Relaxed structures from a DFT study of the gas-phase oxidative addition Ir(CH2CHCH2)(CO)3 + NH3 → IrH(CH2CHCH2)(NH2)(CO)3

They can include metastable forms and fragments. Learned potentials proposed many of the starting structures.

A free molecule (6 C, 8 H, 1 Ir, 1 N and 3 O atoms, singlet), relaxed in ωB97X-D3(BJ):
19
pbc="F F F"
Ir 1.247 0.205 0.284
C -2.648 -0.069 -0.522
H -2.508 -0.101 -1.608
H -3.571 0.385 -0.148
C -1.735 -0.586 0.313
H -1.942 -0.544 1.392
C -0.43 -1.188 -0.076
H -0.43 -1.419 -1.152
H -0.263 -2.126 0.474
C 1.992 -0.866 1.69
O 2.413 -1.503 2.535
C 2.218 -0.649 -1.178
O 2.741 -1.093 -2.076
C 0.23 1.357 1.449
O -0.369 2.087 2.075
H 2.455 1.322 0.356
N 0.444 1.278 -1.303
H 0.724 2.251 -1.268
H -0.569 1.26 -1.237
